Relaxed surfaces of In7AlSb8 (F-43m)

Miller indices refer to the conventional cell with roughly a = 13.2 Å. A slab's termination, or an adsorbate's site, needn't be the most stable one. Unless it was free, the lattice is the bulk crystal's, which may come from another functional.

A (110) slab with H added as an adsorbate (Al2HIn14Sb16), relaxed in RPBE with the first 16 atoms held:
33
Lattice="9.4194 0 0 0 13.3211 0 0 0 21.4911" pbc="T T F"
Sb 0 1.342 5.75
Sb 4.71 8.015 5.753
Sb 0 8.087 5.801
Sb 4.71 1.23 5.921
In 2.354 2.734 6.597
In 7.066 2.734 6.597
In 2.39 9.484 6.558
In 7.03 9.484 6.558
Al 4.71 0 8.361
Sb 2.355 4.996 8.361
Sb 7.064 4.996 8.361
In 0 6.666 8.361
In 4.71 6.661 8.361
Sb 2.441 11.717 8.361
Sb 6.978 11.717 8.361
In 0 13.316 8.361
Sb 4.71 1.622 10.581
Sb 9.417 1.677 10.721
Sb 4.71 8.335 10.73
In 2.362 3.414 10.837
In 7.056 3.42 10.839
Sb 9.418 8.189 10.803
In 2.301 10.048 10.804
In 7.115 10.05 10.804
In 4.707 12.809 12.504
In 4.709 6.142 12.608
In 0.001 12.812 12.573
Al 9.401 6.565 13.027
Sb 2.211 4.868 13.307
Sb 7.195 4.851 13.323
Sb 2.362 11.389 13.396
Sb 7.056 11.393 13.395
H 9.412 7.528 14.314

A (110) slab with H added as an adsorbate (Al2HIn14Sb16), relaxed in RPBE with the first 16 atoms held:
33
Lattice="9.4194 0 0 0 13.3211 0 0 0 21.4911" pbc="T T F"
Sb 2.225 4.792 5.734
Sb 7.195 4.792 5.734
Sb 2.354 11.336 5.665
Sb 7.065 11.336 5.665
In 4.71 6.114 6.445
In 0 12.767 6.45
In 4.71 12.756 6.472
Al 0 6.102 6.581
Sb 0 8.265 8.188
Sb 0 1.665 8.274
In 2.359 3.33 8.271
In 7.061 3.33 8.271
Sb 4.71 8.325 8.275
In 2.351 9.991 8.279
In 7.068 9.991 8.279
Sb 4.71 1.604 8.361
Al 4.71 0.092 10.64
In 0.004 6.603 10.613
Sb 2.458 11.823 10.561
Sb 6.96 11.825 10.56
Sb 2.404 5.009 10.668
Sb 7.022 5.01 10.667
In 0.001 0.125 10.771
In 4.713 6.797 10.79
In 2.372 2.781 12.467
In 7.046 2.782 12.467
In 2.64 9.885 12.646
In 6.792 9.886 12.646
Sb 0.007 8.637 12.739
Sb 4.71 1.23 13.115
Sb 9.418 1.445 13.376
Sb 4.717 8.127 13.448
H 0.006 7.649 14.151

A (110) slab with H added as an adsorbate (Al2HIn14Sb16), relaxed in RPBE with the first 16 atoms held:
33
Lattice="9.4194 0 0 0 13.3211 0 0 0 21.4911" pbc="T T F"
Sb 0 1.342 5.75
Sb 4.71 8.015 5.753
Sb 0 8.087 5.801
Sb 4.71 1.23 5.921
In 2.354 2.734 6.597
In 7.066 2.734 6.597
In 2.39 9.484 6.558
In 7.03 9.484 6.558
Al 4.71 0 8.361
Sb 2.355 4.996 8.361
Sb 7.064 4.996 8.361
In 0 6.666 8.361
In 4.71 6.661 8.361
Sb 2.441 11.717 8.361
Sb 6.978 11.717 8.361
In 0 13.316 8.361
Sb 4.674 1.609 10.619
Sb 0.042 1.652 10.743
In 7.065 3.269 10.71
Sb 0.026 8.359 10.73
In 2.366 3.442 10.834
Sb 4.705 8.262 10.787
In 6.998 10.04 10.812
In 2.432 10.054 10.784
Al 0.197 6.252 12.361
In 0.01 12.773 12.58
In 4.712 12.802 12.557
Sb 7.166 5.232 12.89
In 4.458 6.583 13.221
Sb 2.109 4.791 13.415
Sb 2.372 11.371 13.397
Sb 7.061 11.387 13.406
H 7.525 4.18 14.209

A (110) slab with H added as an adsorbate (Al2HIn14Sb16), relaxed in RPBE with the first 16 atoms held:
33
Lattice="9.4194 0 0 0 13.3211 0 0 0 21.4911" pbc="T T F"
Sb 2.225 4.792 5.734
Sb 7.195 4.792 5.734
Sb 2.354 11.336 5.665
Sb 7.065 11.336 5.665
In 4.71 6.114 6.445
In 0 12.767 6.45
In 4.71 12.756 6.472
Al 0 6.102 6.581
Sb 0 8.265 8.188
Sb 0 1.665 8.274
In 2.359 3.33 8.271
In 7.061 3.33 8.271
Sb 4.71 8.325 8.275
In 2.351 9.991 8.279
In 7.068 9.991 8.279
Sb 4.71 1.604 8.361
Al 4.688 0.06 10.618
In 9.367 6.628 10.646
Sb 2.507 11.73 10.628
Sb 6.97 11.816 10.557
In 0.08 0.056 10.744
Sb 2.345 4.995 10.668
Sb 6.986 4.987 10.662
In 4.65 6.779 10.769
H 0.32 9.656 11.537
In 2.363 2.748 12.448
In 7.059 2.735 12.423
In 6.779 9.651 12.391
Sb 9.415 8.573 12.864
In 2.669 10.012 13.042
Sb 4.71 1.217 13.092
Sb 0 1.386 13.342
Sb 4.77 8.021 13.422

A (110) slab with H added as an adsorbate (Al2HIn14Sb16), relaxed in RPBE with the first 16 atoms held:
33
Lattice="9.4194 0 0 0 13.3211 0 0 0 21.4911" pbc="T T F"
Sb 0 1.342 5.75
Sb 4.71 8.015 5.753
Sb 0 8.087 5.801
Sb 4.71 1.23 5.921
In 2.354 2.734 6.597
In 7.066 2.734 6.597
In 2.39 9.484 6.558
In 7.03 9.484 6.558
Al 4.71 0 8.361
Sb 2.355 4.996 8.361
Sb 7.064 4.996 8.361
In 0 6.666 8.361
In 4.71 6.661 8.361
Sb 2.441 11.717 8.361
Sb 6.978 11.717 8.361
In 0 13.316 8.361
Sb 4.684 1.631 10.612
Sb 9.392 1.64 10.709
Sb 4.74 8.323 10.74
Sb 0.016 8.362 10.735
In 2.306 3.367 10.802
In 7.05 3.372 10.793
In 2.419 10.075 10.828
In 7.035 10.081 10.799
Al 9.402 6.24 12.358
In 4.697 12.831 12.55
In 9.409 12.802 12.589
In 5.207 6.451 12.955
Sb 1.83 4.651 13.39
Sb 7.49 4.702 13.367
H 3.383 5.707 13.398
Sb 2.359 11.409 13.42
Sb 7.043 11.406 13.406
